Relaxed structures from a DFT study of MoO2Br2 adsorbed on Mo(110) precovered with 14.3 Zn per nm²

They can include metastable forms and reference structures, such as a clean host or a free molecule. Learned potentials proposed many of the starting structures, and made any amorphous part.

A slab (Br2Mo65O2Zn16, net moment 0.9 μB), relaxed in rev-vdW-DF2 with the first 32 atoms held:
85
Lattice="10.9074 0 0 -3.6358 10.2836 0 0 0 27.5" pbc="T T F"
Mo 0 0 6
Mo 2.727 0 6
Mo 5.454 0 6
Mo 8.181 0 6
Mo -0.909 2.571 6
Mo 1.818 2.571 6
Mo 4.545 2.571 6
Mo 7.272 2.571 6
Mo -1.818 5.142 6
Mo 0.909 5.142 6
Mo 3.636 5.142 6
Mo 6.363 5.142 6
Mo -2.727 7.713 6
Mo 0 7.713 6
Mo 2.727 7.713 6
Mo 5.454 7.713 6
Mo 0.909 1.285 8.226
Mo 3.636 1.285 8.226
Mo 6.363 1.285 8.226
Mo 9.089 1.285 8.226
Mo 0 3.856 8.226
Mo 2.727 3.856 8.226
Mo 5.454 3.856 8.226
Mo 8.181 3.856 8.226
Mo -0.909 6.427 8.226
Mo 1.818 6.427 8.226
Mo 4.545 6.427 8.226
Mo 7.272 6.427 8.226
Mo -1.818 8.998 8.226
Mo 0.909 8.998 8.226
Mo 3.636 8.998 8.226
Mo 6.363 8.998 8.226
Mo 5.454 0 10.451
Mo -0.911 2.575 10.451
Mo 1.813 2.572 10.45
Mo 4.543 2.572 10.452
Mo 7.271 2.571 10.451
Mo 0.898 5.149 10.462
Mo 3.633 5.146 10.45
Mo 6.366 5.139 10.454
Mo 9.084 5.145 10.467
Mo -2.722 7.709 10.476
Mo -0.004 7.717 10.467
Mo 2.722 7.713 10.451
Mo 5.463 7.708 10.456
Mo -3.628 10.276 10.456
Mo -0.905 10.281 10.454
Mo 4.551 10.279 10.453
Mo 0.915 1.296 12.617
Mo 3.644 1.301 12.627
Mo 6.367 1.283 12.617
Mo 9.088 1.276 12.623
Mo 5.442 3.843 12.627
Mo 2.725 3.858 12.635
Mo 4.537 6.418 12.617
Mo 3.644 9.003 12.623
Mo 8.174 3.845 12.662
Mo -0.006 3.851 12.652
Mo -0.912 6.429 12.715
Mo 1.821 6.434 12.652
Mo 7.272 6.424 12.697
Mo -1.815 8.999 12.697
Mo 0.917 9.008 12.662
Mo 6.367 8.995 12.676
Zn 0.001 0.089 14.807
Zn 2.747 0.089 14.807
Zn 5.493 0.051 14.82
Zn 7.236 2.517 14.82
Zn 9.983 2.532 14.814
Zn 1.793 2.581 14.836
Zn 4.512 2.594 14.838
Zn 0.954 5.11 14.802
Zn 6.286 5.093 14.806
Zn 9.08 5.09 14.841
Zn 3.618 5.162 14.836
Zn 0.045 7.738 14.84
Zn 2.758 7.741 14.814
Zn 5.37 7.682 14.807
Zn 4.566 10.269 14.831
Zn 8.103 7.768 14.871
O 7.852 7.941 16.875
Br 9.04 4.811 17.567
Br 0.291 7.883 17.566
Mo -2.044 7.229 18.156
O -2.445 7.51 19.774

A slab (Br2Mo65O2Zn16), relaxed in rev-vdW-DF2 with the first 32 atoms held:
85
Lattice="10.9074 0 0 -3.6358 10.2836 0 0 0 27.5" pbc="T T F"
Mo 0 0 6
Mo 2.727 0 6
Mo 5.454 0 6
Mo 8.181 0 6
Mo -0.909 2.571 6
Mo 1.818 2.571 6
Mo 4.545 2.571 6
Mo 7.272 2.571 6
Mo -1.818 5.142 6
Mo 0.909 5.142 6
Mo 3.636 5.142 6
Mo 6.363 5.142 6
Mo -2.727 7.713 6
Mo 0 7.713 6
Mo 2.727 7.713 6
Mo 5.454 7.713 6
Mo 0.909 1.285 8.226
Mo 3.636 1.285 8.226
Mo 6.363 1.285 8.226
Mo 9.089 1.285 8.226
Mo 0 3.856 8.226
Mo 2.727 3.856 8.226
Mo 5.454 3.856 8.226
Mo 8.181 3.856 8.226
Mo -0.909 6.427 8.226
Mo 1.818 6.427 8.226
Mo 4.545 6.427 8.226
Mo 7.272 6.427 8.226
Mo -1.818 8.998 8.226
Mo 0.909 8.998 8.226
Mo 3.636 8.998 8.226
Mo 6.363 8.998 8.226
Mo -0.001 0.001 10.447
Mo -1.819 5.148 10.448
Mo -2.724 7.715 10.449
Mo -0.002 7.71 10.45
Mo -0.906 10.28 10.45
Mo 5.45 0.003 10.469
Mo 8.171 0.006 10.461
Mo 1.827 2.567 10.458
Mo 4.548 2.566 10.467
Mo 7.265 2.575 10.464
Mo 9.991 2.574 10.45
Mo 0.911 5.14 10.451
Mo 3.645 5.137 10.459
Mo 6.367 5.14 10.462
Mo 2.73 7.712 10.454
Mo 5.452 7.71 10.461
Mo 0.901 1.277 12.622
Mo 9.089 1.29 12.647
Mo 0.004 3.859 12.624
Mo -0.901 6.434 12.629
Mo 1.811 6.418 12.611
Mo -1.82 8.992 12.607
Mo 6.373 9.003 12.615
Mo 3.64 1.276 12.692
Mo 6.356 1.28 12.687
Mo 2.722 3.852 12.656
Mo 5.463 3.859 12.689
Mo 8.18 3.867 12.671
Mo 4.549 6.434 12.656
Mo 7.275 6.429 12.675
Mo 0.909 8.99 12.661
Mo 3.636 9.007 12.676
Zn 8.237 0.008 14.815
Zn 10.89 0.016 14.838
Zn -0.88 2.586 14.822
Zn 1.734 2.566 14.804
Zn 4.454 2.643 14.831
Zn 0.903 5.146 14.83
Zn -1.771 5.179 14.8
Zn 3.553 5.195 14.805
Zn -0.012 7.692 14.838
Zn 2.719 7.652 14.806
Zn -2.725 7.777 14.815
Zn 5.441 7.784 14.811
Zn -1.009 10.246 14.812
Zn 7.389 2.591 14.867
Zn 6.333 5.211 14.87
Zn 1.714 10.175 14.871
O 6.179 0.383 16.627
Mo 6.477 2.014 17.3
Br 6.771 4.739 17.313
Br 4.005 2.598 17.473
O 7.68 1.947 18.483

A slab (Br2Mo65O2Zn16, net moment 0.9 μB), relaxed in rev-vdW-DF2 with the first 32 atoms held:
85
Lattice="10.9074 0 0 -3.6358 10.2836 0 0 0 27.5" pbc="T T F"
Mo 0 0 6
Mo 2.727 0 6
Mo 5.454 0 6
Mo 8.181 0 6
Mo -0.909 2.571 6
Mo 1.818 2.571 6
Mo 4.545 2.571 6
Mo 7.272 2.571 6
Mo -1.818 5.142 6
Mo 0.909 5.142 6
Mo 3.636 5.142 6
Mo 6.363 5.142 6
Mo -2.727 7.713 6
Mo 0 7.713 6
Mo 2.727 7.713 6
Mo 5.454 7.713 6
Mo 0.909 1.285 8.226
Mo 3.636 1.285 8.226
Mo 6.363 1.285 8.226
Mo 9.089 1.285 8.226
Mo 0 3.856 8.226
Mo 2.727 3.856 8.226
Mo 5.454 3.856 8.226
Mo 8.181 3.856 8.226
Mo -0.909 6.427 8.226
Mo 1.818 6.427 8.226
Mo 4.545 6.427 8.226
Mo 7.272 6.427 8.226
Mo -1.818 8.998 8.226
Mo 0.909 8.998 8.226
Mo 3.636 8.998 8.226
Mo 6.363 8.998 8.226
Mo 2.733 7.71 10.449
Mo 2.725 -0.001 10.45
Mo 5.449 0.005 10.456
Mo 8.173 0.007 10.455
Mo 10.903 0.004 10.453
Mo 1.824 2.57 10.454
Mo 4.548 2.567 10.47
Mo 7.265 2.575 10.474
Mo 9.99 2.576 10.453
Mo 0.914 5.137 10.45
Mo 3.647 5.133 10.465
Mo 6.367 5.14 10.466
Mo 9.085 5.144 10.454
Mo -2.726 7.714 10.451
Mo 0.001 7.713 10.452
Mo 5.455 7.708 10.45
Mo 0.899 1.28 12.624
Mo 0.007 3.865 12.617
Mo -0.897 6.438 12.629
Mo 1.819 6.427 12.63
Mo -1.821 8.998 12.62
Mo 0.899 8.981 12.622
Mo 3.631 8.988 12.618
Mo 6.364 9.01 12.622
Mo 3.63 1.278 12.676
Mo 6.355 1.282 12.694
Mo 9.087 1.287 12.664
Mo 2.725 3.846 12.665
Mo 5.455 3.852 12.722
Mo 8.185 3.867 12.684
Mo 4.554 6.434 12.656
Mo 7.28 6.441 12.658
Zn 10.877 0.017 14.832
Zn 1.759 2.547 14.812
Zn 7.351 2.542 14.827
Zn -0.85 2.603 14.809
Zn 0.918 5.129 14.832
Zn -1.745 5.19 14.818
Zn 3.577 5.195 14.788
Zn 6.394 5.197 14.842
Zn 0.026 7.695 14.838
Zn 2.743 7.709 14.835
Zn -2.7 7.763 14.823
Zn 5.464 7.768 14.812
Zn -0.953 10.234 14.822
Zn 1.789 10.184 14.804
Zn 4.533 10.217 14.804
Zn 4.493 2.528 14.886
O 4.391 2.601 16.907
Br 7.731 2.081 17.517
Br 6.282 5.45 17.556
Mo 5.555 3.129 18.145
O 5.154 2.947 19.776

A slab (Br2Mo65O2Zn16), relaxed in rev-vdW-DF2 with the first 32 atoms held:
85
Lattice="10.9074 0 0 -3.6358 10.2836 0 0 0 27.5" pbc="T T F"
Mo 0 0 6
Mo 2.727 0 6
Mo 5.454 0 6
Mo 8.181 0 6
Mo -0.909 2.571 6
Mo 1.818 2.571 6
Mo 4.545 2.571 6
Mo 7.272 2.571 6
Mo -1.818 5.142 6
Mo 0.909 5.142 6
Mo 3.636 5.142 6
Mo 6.363 5.142 6
Mo -2.727 7.713 6
Mo 0 7.713 6
Mo 2.727 7.713 6
Mo 5.454 7.713 6
Mo 0.909 1.285 8.226
Mo 3.636 1.285 8.226
Mo 6.363 1.285 8.226
Mo 9.089 1.285 8.226
Mo 0 3.856 8.226
Mo 2.727 3.856 8.226
Mo 5.454 3.856 8.226
Mo 8.181 3.856 8.226
Mo -0.909 6.427 8.226
Mo 1.818 6.427 8.226
Mo 4.545 6.427 8.226
Mo 7.272 6.427 8.226
Mo -1.818 8.998 8.226
Mo 0.909 8.998 8.226
Mo 3.636 8.998 8.226
Mo 6.363 8.998 8.226
Mo 5.452 0.001 10.448
Mo 3.636 5.142 10.447
Mo 6.362 5.135 10.447
Mo 5.461 7.708 10.45
Mo 0.006 -0.001 10.467
Mo 2.723 0 10.465
Mo 8.185 0 10.454
Mo -0.905 2.569 10.466
Mo 1.816 2.573 10.453
Mo 4.545 2.572 10.453
Mo 7.275 2.567 10.458
Mo 0.904 5.141 10.455
Mo 9.084 5.144 10.46
Mo -0.005 7.719 10.459
Mo 2.723 7.715 10.451
Mo 8.179 7.713 10.464
Mo 6.368 1.291 12.619
Mo 5.447 3.845 12.623
Mo 0.005 3.866 12.648
Mo 2.735 3.862 12.624
Mo 1.826 6.425 12.625
Mo 4.536 6.414 12.617
Mo 3.633 8.992 12.619
Mo 0.91 1.272 12.695
Mo 3.638 1.295 12.652
Mo 9.085 1.284 12.657
Mo 8.185 3.861 12.67
Mo -0.916 6.423 12.671
Mo 7.269 6.425 12.677
Mo -1.815 9.012 12.679
Mo 0.911 9.012 12.659
Mo 6.364 9 12.669
Zn 5.547 0.004 14.813
Zn 7.282 2.524 14.831
Zn -0.911 2.607 14.815
Zn 1.833 2.621 14.824
Zn 4.568 2.584 14.83
Zn 0.976 5.129 14.819
Zn 3.638 5.14 14.836
Zn 6.313 5.089 14.802
Zn 0.088 7.666 14.768
Zn 2.764 7.702 14.83
Zn 5.426 7.652 14.798
Zn 8.14 7.685 14.829
Zn 4.514 10.242 14.812
Zn 10.849 0.048 14.875
Zn 2.85 0.079 14.867
Zn 9.089 5.13 14.892
O -0.787 9.558 16.828
O 7.255 9.836 16.918
Mo -2.297 8.779 17.267
Br -1.914 6.106 17.365
Br -2.437 8.412 19.68

A slab (Br2Mo65O2Zn16, net moment 0.9 μB), relaxed in rev-vdW-DF2 with the first 32 atoms held:
85
Lattice="10.9074 0 0 -3.6358 10.2836 0 0 0 27.5" pbc="T T F"
Mo 0 0 6
Mo 2.727 0 6
Mo 5.454 0 6
Mo 8.181 0 6
Mo -0.909 2.571 6
Mo 1.818 2.571 6
Mo 4.545 2.571 6
Mo 7.272 2.571 6
Mo -1.818 5.142 6
Mo 0.909 5.142 6
Mo 3.636 5.142 6
Mo 6.363 5.142 6
Mo -2.727 7.713 6
Mo 0 7.713 6
Mo 2.727 7.713 6
Mo 5.454 7.713 6
Mo 0.909 1.285 8.226
Mo 3.636 1.285 8.226
Mo 6.363 1.285 8.226
Mo 9.089 1.285 8.226
Mo 0 3.856 8.226
Mo 2.727 3.856 8.226
Mo 5.454 3.856 8.226
Mo 8.181 3.856 8.226
Mo -0.909 6.427 8.226
Mo 1.818 6.427 8.226
Mo 4.545 6.427 8.226
Mo 7.272 6.427 8.226
Mo -1.818 8.998 8.226
Mo 0.909 8.998 8.226
Mo 3.636 8.998 8.226
Mo 6.363 8.998 8.226
Mo 0.004 7.708 10.449
Mo 0 0.002 10.451
Mo 2.727 -0.001 10.452
Mo 1.817 2.57 10.451
Mo 4.541 2.575 10.454
Mo 7.264 2.577 10.453
Mo 9.993 2.574 10.453
Mo 0.914 5.142 10.451
Mo 3.639 5.139 10.466
Mo 6.357 5.147 10.474
Mo 9.081 5.147 10.455
Mo 2.739 7.705 10.465
Mo 5.458 7.711 10.471
Mo 8.175 7.715 10.456
Mo 1.824 10.281 10.45
Mo 4.547 10.278 10.454
Mo 0.907 1.289 12.62
Mo 3.629 1.27 12.629
Mo 6.357 1.276 12.617
Mo 9.091 1.297 12.624
Mo -0.011 3.852 12.622
Mo -0.901 6.435 12.618
Mo -1.805 9.013 12.622
Mo 0.91 8.998 12.63
Mo 2.717 3.844 12.658
Mo 5.445 3.849 12.684
Mo 8.178 3.858 12.664
Mo 1.815 6.417 12.656
Mo 4.549 6.428 12.723
Mo 7.273 6.436 12.694
Mo 3.645 9.003 12.665
Mo 6.367 9.006 12.676
Zn 0.034 0.057 14.822
Zn 8.185 0.062 14.812
Zn 1.781 2.527 14.823
Zn 4.525 2.486 14.818
Zn 7.263 2.503 14.809
Zn 9.974 2.593 14.832
Zn 0.862 5.113 14.812
Zn 3.596 5.093 14.842
Zn 6.419 5.074 14.827
Zn -1.758 5.174 14.804
Zn 0.01 7.698 14.835
Zn -2.642 7.772 14.804
Zn 2.658 7.75 14.788
Zn -0.882 10.264 14.838
Zn 1.835 10.278 14.832
Zn 5.48 7.775 14.888
O 5.374 7.848 16.909
Br 6.976 4.869 17.516
Br 3.318 5.114 17.555
Mo 5.264 6.574 18.146
O 5.303 7.011 19.777
